Relaxed surfaces of SnV16S24 (P-1)

Miller indices refer to the conventional cell with roughly a = 6.0 Å, b = 6.9 Å, c = 18.2 Å, alpha = 84.8°, beta = 83.4°, gamma = 90.0°. A slab's termination, or an adsorbate's site, needn't be the most stable one. Unless it was free, the lattice is the bulk crystal's, which may come from another functional.

A (120) slab (96 S, 4 Sn and 64 V atoms, net moment 1.1 μB), relaxed in r2SCAN with the first 65 atoms held:
164
Lattice="13.7507 0 0 -1.0668 18.1724 0 0 0 26.5942" pbc="T T F"
V 1.897 15.632 11.041
S 3.611 8.462 11.108
S 10.488 8.458 11.106
V 8.728 15.746 11.061
V 12.333 12.914 11.424
V 5.475 12.926 11.453
V 2.094 10.185 11.697
V 8.972 10.179 11.7
S 0.4 17.346 11.715
S 7.254 17.363 11.722
S 3.746 17.057 11.758
S 10.647 17.074 11.782
S 6.925 2.826 11.949
S 3.531 3.115 11.888
S 10.432 3.132 11.912
S 0.028 2.843 11.955
V 5.207 10.01 11.971
V 12.085 10.004 11.973
V 1.846 7.274 12.246
V 8.704 7.262 12.217
V 5.451 4.442 12.609
V 12.282 4.556 12.629
S 3.691 11.731 12.565
S 10.567 11.727 12.562
V 8.486 4.349 12.736
V 1.625 4.36 12.743
S 0.21 11.53 12.653
S 7.085 11.517 12.658
S 8.841 14.522 13.133
S 5.489 14.691 13.142
S 12.385 14.652 13.128
S 1.98 14.533 13.172
Sn 11.897 1.21 13.297
S 6.997 6.059 13.422
S 3.488 5.901 13.453
S 10.343 5.94 13.466
S 0.136 6.07 13.461
S 1.892 9.075 13.936
S 8.767 9.062 13.941
V 0.491 16.243 13.858
V 7.353 16.232 13.851
S 5.286 8.861 14.03
S 12.161 8.865 14.032
V 10.446 16.036 13.965
V 3.527 16.15 13.985
V 7.132 13.318 14.348
V 0.274 13.33 14.377
V 3.77 10.582 14.624
V 10.643 10.588 14.621
S 8.95 17.749 14.639
S 2.053 17.766 14.646
S 5.446 17.477 14.706
S 12.296 17.46 14.682
S 5.231 3.536 14.836
S 12.081 3.518 14.812
S 1.723 3.229 14.873
S 8.577 3.246 14.879
V 0.006 10.413 14.894
V 6.883 10.407 14.897
V 3.503 7.666 15.141
V 10.395 7.678 15.17
V 0.249 4.846 15.533
S 5.366 12.13 15.486
S 12.24 12.134 15.489
V 7.08 4.96 15.553
S 5.517 13.767 7.287
S 12.396 13.765 7.307
S 2.243 14.003 7.309
S 9.149 13.957 7.295
Sn 8.601 0.447 7.635
S 1.897 8.118 8.126
S 8.782 8.143 8.106
S 5.476 8.354 8.081
S 12.343 8.36 8.072
V 7.204 15.091 8.219
V 4.034 15.397 8.179
V 10.931 15.382 8.169
V 0.274 15.129 8.269
V 3.793 12.68 8.56
V 10.677 12.671 8.593
S 12.586 16.892 8.689
S 5.711 16.97 8.713
S 12.172 2.584 8.829
S 8.663 2.821 8.818
S 1.905 2.882 8.844
S 2.106 16.695 8.776
S 8.976 16.777 8.775
S 5.197 2.496 8.935
V 0.354 9.707 8.962
V 7.229 9.724 8.955
V 3.602 9.42 9.094
V 10.481 9.425 9.094
V 0.163 7.025 9.369
V 7.079 7.046 9.375
S 2.101 11.237 9.486
S 8.979 11.243 9.498
S 5.38 11.164 9.701
S 12.261 11.155 9.702
V 0.004 3.705 9.833
V 10.572 3.969 9.828
V 6.822 3.76 9.925
V 3.724 4.098 9.855
Sn 3.366 0.795 10.262
S 12.265 5.528 10.269
S 5.416 5.59 10.325
S 0.327 14.067 10.269
S 7.208 14.115 10.299
S 3.838 14.29 10.259
S 10.68 14.318 10.264
S 1.783 5.533 10.498
S 8.665 5.491 10.459
V 12.56 15.838 10.913
V 5.701 15.859 10.913
S 0.206 8.661 11.09
S 7.086 8.678 11.083
S 1.893 11.915 15.509
S 8.777 11.933 15.502
V 3.29 4.743 15.674
V 10.154 4.759 15.694
S 0.296 15.032 16.074
S 7.205 15.044 16.094
S 5.165 6.34 16.316
S 12.064 6.311 16.279
S 1.768 6.487 16.287
S 8.654 6.532 16.317
S 3.548 15.009 16.263
S 10.494 15.051 16.298
Sn 6.63 1.581 16.37
V 5.293 16.464 16.729
V 2.116 16.821 16.704
V 12.238 16.604 16.781
V 8.949 16.876 16.772
S 3.591 9.437 16.888
S 10.475 9.44 16.895
S -0.005 9.362 17.097
S 6.872 9.37 17.12
V 1.893 13.561 17.212
V 8.837 13.576 17.223
V 5.375 11.191 17.508
V 12.246 11.179 17.502
V 1.757 10.876 17.636
V 8.638 10.886 17.628
S 0.024 3.869 17.731
S 3.736 18.048 17.658
S 6.876 3.921 17.806
S 7.063 17.687 17.791
S 10.596 17.904 17.776
S 0.344 17.429 17.941
S 3.308 3.738 17.953
S 10.217 3.783 17.974
V 5.157 7.936 18.036
V 12.044 7.916 18.007
V 11.991 5.208 18.31
V 1.758 5.476 18.342
V 4.974 5.233 18.353
V 8.693 5.536 18.389
S 10.402 12.237 18.524
S 3.503 12.252 18.513
S 0.188 12.446 18.486
S 7.095 12.476 18.465
S -0.168 6.64 19.341
S 6.685 6.621 19.334
S 3.441 6.84 19.264
S 10.374 6.844 19.274

A (010) slab (48 S, 2 Sn and 32 V atoms, net moment 2.5 μB), relaxed in r2SCAN:
82
Lattice="5.9804 0 0 -2.1532 18.0759 0 0 0 29.0442" pbc="T T F"
S 1.943 15.109 7.009
S -0.544 12.859 7.183
V 3.592 14.03 7.858
S -1.09 9.575 8.301
S 2.494 7.158 8.45
V 0.304 11.398 8.864
V 0.682 14.217 8.874
S 2.43 12.536 9.036
V 0.536 8.199 9.069
S -1.373 15.497 9.178
S 5.118 1.611 9.506
S 1.735 3.826 9.485
V 3.165 5.625 10.13
V 3.609 8.474 10.224
S -0.661 6.728 10.263
V 3.339 2.545 10.356
S 1.498 9.769 10.418
S -0.444 12.731 10.638
S 1.58 15.545 10.736
V 3.369 13.97 10.762
Sn 3.621 17.385 11.177
V 0.371 2.706 11.373
S 2.172 1.022 11.475
S 4.301 4.052 11.707
S 2.423 6.995 11.906
V 0.225 8.17 11.938
S 4.496 9.786 12.03
V 0.516 11.165 12.217
S 2.505 12.502 12.397
V 0.722 14.094 12.399
S -1.449 15.22 12.54
S 5.264 1.273 13.065
V 3.104 2.344 13.293
S 1.349 3.926 13.265
V 3.305 5.335 13.547
S -0.64 6.661 13.588
V 3.631 8.287 13.683
S 1.415 9.447 13.749
S -0.432 12.559 13.997
V 3.335 13.884 14.171
S 1.602 15.392 14.209
S 2.23 0.845 14.835
V 0.498 2.353 14.873
S 4.264 3.677 15.048
S 2.417 6.789 15.296
V 0.201 7.949 15.361
S 4.473 9.576 15.457
V 0.527 10.902 15.497
S 2.483 12.31 15.779
V 0.728 13.893 15.752
S -1.432 14.963 15.979
S 5.281 1.016 16.505
V 3.11 2.143 16.645
S 1.327 3.735 16.647
V 3.316 5.072 16.827
S -0.664 6.451 17.015
V 3.607 8.067 17.107
S 1.41 9.242 17.138
S -0.469 12.184 17.338
S 1.66 15.215 17.57
V 3.461 13.531 17.671
Sn -1.942 16.927 17.867
S 2.252 0.692 18.309
V 0.463 2.267 18.282
S 4.276 3.506 18.407
S 2.334 6.468 18.627
V 0.493 13.692 18.688
V 0.223 7.762 18.82
S 4.493 9.509 18.781
V 0.667 10.612 18.915
S -1.286 14.626 19.538
S 2.098 12.41 19.559
S 5.205 0.739 19.866
S 1.402 3.701 20.008
V 3.296 8.037 19.975
V 3.15 2.019 20.17
V 3.528 4.839 20.18
S 1.338 9.079 20.594
S 4.923 6.662 20.744
V 0.241 2.207 21.187
S 4.376 3.377 21.862
S 1.889 1.128 22.035
